Relaxed structures: Fd-3m Si(100) on P-3m1 SnS2(0001)

5 cells of Si(100) on 6 of SnS2(0001), with [011] along [11-20]; the film is strained by −0.9% and −4.6% in the plane and +2.4% along its normal. The learned potential PET-MAD placed the film on the substrate, for up to three pairs of terminations. DFT then relaxed up to 6 Å on each side of the interface, with the rest of the substrate held and the rest of the film rigid, and the same atoms of each slab alone.

The interface (H10S48Si85Sn24), relaxed in r2SCAN+rVV10:
167
Lattice="3.6639 0 0 0 19.0385 0 0 0 60.48" pbc="T T F"
S 1.834 1.06 6.572
S 0.002 4.234 6.572
S 1.834 7.407 6.572
S 0.002 10.58 6.572
S 1.834 13.753 6.572
S 0.002 16.926 6.572
Sn 0.002 0.003 8.036
Sn 1.834 3.176 8.036
Sn 0.002 6.349 8.036
Sn 1.834 9.523 8.036
Sn 0.002 12.696 8.036
Sn 1.834 15.869 8.036
S 0 2.118 9.499
S 1.832 5.292 9.499
S 0 8.465 9.499
S 1.832 11.638 9.499
S 0 14.811 9.499
S 1.832 17.984 9.499
S 1.832 1.058 12.496
S 0 4.231 12.496
S 1.832 7.404 12.496
S 0 10.577 12.496
S 1.832 13.75 12.496
S 0 16.923 12.496
Sn 0 0 13.96
Sn 1.832 3.173 13.96
Sn 0 6.346 13.96
Sn 1.832 9.519 13.96
Sn 0 12.692 13.96
Sn 1.832 15.865 13.96
S 0 2.115 15.424
S 1.832 5.288 15.424
S 0 8.461 15.424
S 1.832 11.635 15.424
S 0 14.808 15.424
S 1.832 17.981 15.424
S 1.832 1.058 18.424
S 0 4.231 18.424
S 1.832 7.404 18.424
S 0 10.577 18.424
S 1.832 13.75 18.424
S 0 16.923 18.424
Sn 0 0 19.888
Sn 1.832 3.173 19.888
Sn 0 6.346 19.888
Sn 1.832 9.519 19.888
Sn 0 12.692 19.888
Sn 1.832 15.865 19.888
S 0 2.115 21.352
S 1.832 5.288 21.352
S 0 8.461 21.352
S 1.832 11.635 21.352
S 0 14.808 21.352
S 1.832 17.981 21.352
S 3.395 4.101 24.216
S 3.32 10.644 24.167
S 1.573 0.932 24.275
S 1.366 7.151 24.344
S 3.472 16.838 24.431
S 1.565 13.731 24.473
Sn 1.288 9.326 25.465
Sn 1.568 3.08 25.678
Sn 3.408 19.016 25.801
Sn 3.215 6.122 25.912
Sn 3.381 12.612 25.89
Sn 1.639 15.852 25.937
S 3.004 9.01 27.143
S 0.559 3.036 29.44
S 0.585 18.257 29.449
S 0.647 6.844 29.466
S 0.685 10.71 29.511
S 0.582 14.459 29.458
Si 2.395 3.037 30.72
Si 2.47 6.844 30.735
Si 2.416 14.452 30.736
Si 2.414 18.261 30.727
Si 2.503 10.671 30.769
Si 2.404 1.132 32.067
Si 2.427 4.937 32.075
Si 2.468 8.748 32.082
Si 2.449 12.566 32.106
Si 2.415 16.36 32.075
Si 0.574 1.131 33.488
Si 0.594 4.937 33.494
Si 0.629 8.744 33.499
Si 0.613 12.565 33.515
Si 0.584 16.364 33.494
Si 0.594 3.034 34.855
Si 0.597 6.841 34.857
Si 0.598 10.65 34.859
Si 0.597 14.467 34.864
Si 0.592 18.269 34.854
Si 2.428 3.037 36.275
Si 2.428 6.844 36.275
Si 2.428 10.652 36.275
Si 2.428 14.46 36.275
Si 2.428 18.267 36.275
Si 2.428 1.133 37.637
Si 2.428 4.941 37.637
Si 2.428 8.748 37.637
Si 2.428 12.556 37.637
Si 2.428 16.364 37.637
Si 0.596 1.133 39.056
Si 0.596 4.941 39.056
Si 0.596 8.748 39.056
Si 0.596 12.556 39.056
Si 0.596 16.364 39.056
Si 0.596 3.037 40.417
Si 0.596 6.844 40.417
Si 0.596 10.652 40.417
Si 0.596 14.46 40.417
Si 0.596 18.267 40.417
Si 2.428 3.037 41.836
Si 2.428 6.844 41.836
Si 2.428 10.652 41.836
Si 2.428 14.46 41.836
Si 2.428 18.267 41.836
Si 2.428 1.133 43.198
Si 2.428 4.941 43.198
Si 2.428 8.748 43.198
Si 2.428 12.556 43.198
Si 2.428 16.364 43.198
Si 0.596 1.133 44.617
Si 0.596 4.941 44.617
Si 0.596 8.748 44.617
Si 0.596 12.556 44.617
Si 0.596 16.364 44.617
Si 0.596 3.037 45.978
Si 0.596 6.844 45.978
Si 0.596 10.652 45.978
Si 0.596 14.46 45.978
Si 0.596 18.267 45.978
Si 2.428 3.037 47.397
Si 2.428 6.844 47.397
Si 2.428 10.652 47.397
Si 2.428 14.46 47.397
Si 2.428 18.267 47.397
Si 2.431 1.134 48.754
Si 2.431 4.942 48.754
Si 2.431 8.749 48.754
Si 2.431 12.557 48.754
Si 2.431 16.365 48.754
Si 0.598 1.104 50.169
Si 0.598 4.912 50.169
Si 0.598 8.72 50.169
Si 0.598 12.527 50.169
Si 0.598 16.335 50.169
Si 0.598 3.005 51.525
Si 0.598 6.813 51.525
Si 0.598 10.62 51.525
Si 0.598 14.428 51.525
Si 0.598 18.236 51.525
Si 2.431 3.35 52.874
Si 2.431 7.157 52.874
Si 2.431 10.965 52.874
Si 2.431 14.773 52.874
Si 2.431 18.58 52.874
H 2.425 1.009 53.095
H 2.425 4.816 53.095
H 2.425 8.624 53.095
H 2.425 12.432 53.095
H 2.425 16.239 53.095
H 2.434 2.784 54.247
H 2.434 6.592 54.247
H 2.434 10.399 54.247
H 2.434 14.207 54.247
H 2.434 18.015 54.247

The strained slab of Fd-3m Si(100) alone (H10Si85), relaxed in r2SCAN+rVV10:
95
Lattice="3.6639 0 0 0 19.0385 0 0 0 38.4" pbc="T T F"
Si 1.507 2.968 7.605
Si 1.507 6.774 7.604
Si 1.508 10.582 7.604
Si 1.508 14.389 7.605
Si 1.508 18.198 7.605
Si 2.152 1.063 8.802
Si 2.15 4.871 8.802
Si 2.152 8.678 8.801
Si 2.152 12.486 8.802
Si 2.152 16.294 8.802
Si 0.304 1.063 10.245
Si 0.303 4.871 10.245
Si 0.305 8.678 10.245
Si 0.305 12.486 10.245
Si 0.305 16.294 10.245
Si 0.283 2.967 11.607
Si 0.283 6.775 11.607
Si 0.284 10.582 11.607
Si 0.284 14.39 11.607
Si 0.284 18.198 11.607
Si 2.116 2.967 13.034
Si 2.116 6.774 13.034
Si 2.116 10.582 13.034
Si 2.116 14.39 13.034
Si 2.116 18.197 13.034
Si 2.116 1.063 14.396
Si 2.116 4.87 14.396
Si 2.116 8.678 14.396
Si 2.116 12.486 14.396
Si 2.116 16.294 14.396
Si 0.284 1.063 15.815
Si 0.284 4.87 15.815
Si 0.284 8.678 15.815
Si 0.284 12.486 15.815
Si 0.284 16.294 15.815
Si 0.284 2.967 17.176
Si 0.284 6.774 17.176
Si 0.284 10.582 17.176
Si 0.284 14.39 17.176
Si 0.284 18.197 17.176
Si 2.116 2.967 18.595
Si 2.116 6.774 18.595
Si 2.116 10.582 18.595
Si 2.116 14.39 18.595
Si 2.116 18.197 18.595
Si 2.116 1.063 19.957
Si 2.116 4.87 19.957
Si 2.116 8.678 19.957
Si 2.116 12.486 19.957
Si 2.116 16.294 19.957
Si 0.284 1.063 21.376
Si 0.284 4.87 21.376
Si 0.284 8.678 21.376
Si 0.284 12.486 21.376
Si 0.284 16.294 21.376
Si 0.284 2.967 22.737
Si 0.284 6.774 22.737
Si 0.284 10.582 22.737
Si 0.284 14.39 22.737
Si 0.284 18.197 22.737
Si 2.116 2.967 24.156
Si 2.116 6.774 24.156
Si 2.116 10.582 24.156
Si 2.116 14.39 24.156
Si 2.116 18.197 24.156
Si 2.119 1.064 25.513
Si 2.119 4.872 25.513
Si 2.119 8.68 25.513
Si 2.119 12.487 25.513
Si 2.119 16.295 25.513
Si 0.286 1.034 26.928
Si 0.286 4.842 26.928
Si 0.286 8.65 26.928
Si 0.286 12.457 26.928
Si 0.286 16.265 26.928
Si 0.287 2.935 28.284
Si 0.287 6.743 28.284
Si 0.287 10.55 28.284
Si 0.287 14.358 28.284
Si 0.287 18.166 28.284
Si 2.119 3.28 29.633
Si 2.119 7.087 29.633
Si 2.119 10.895 29.633
Si 2.119 14.703 29.633
Si 2.119 18.51 29.633
H 2.113 0.939 29.854
H 2.113 4.746 29.854
H 2.113 8.554 29.854
H 2.113 12.362 29.854
H 2.113 16.169 29.854
H 2.122 2.714 31.006
H 2.122 6.522 31.006
H 2.122 10.329 31.006
H 2.122 14.137 31.006
H 2.122 17.945 31.006
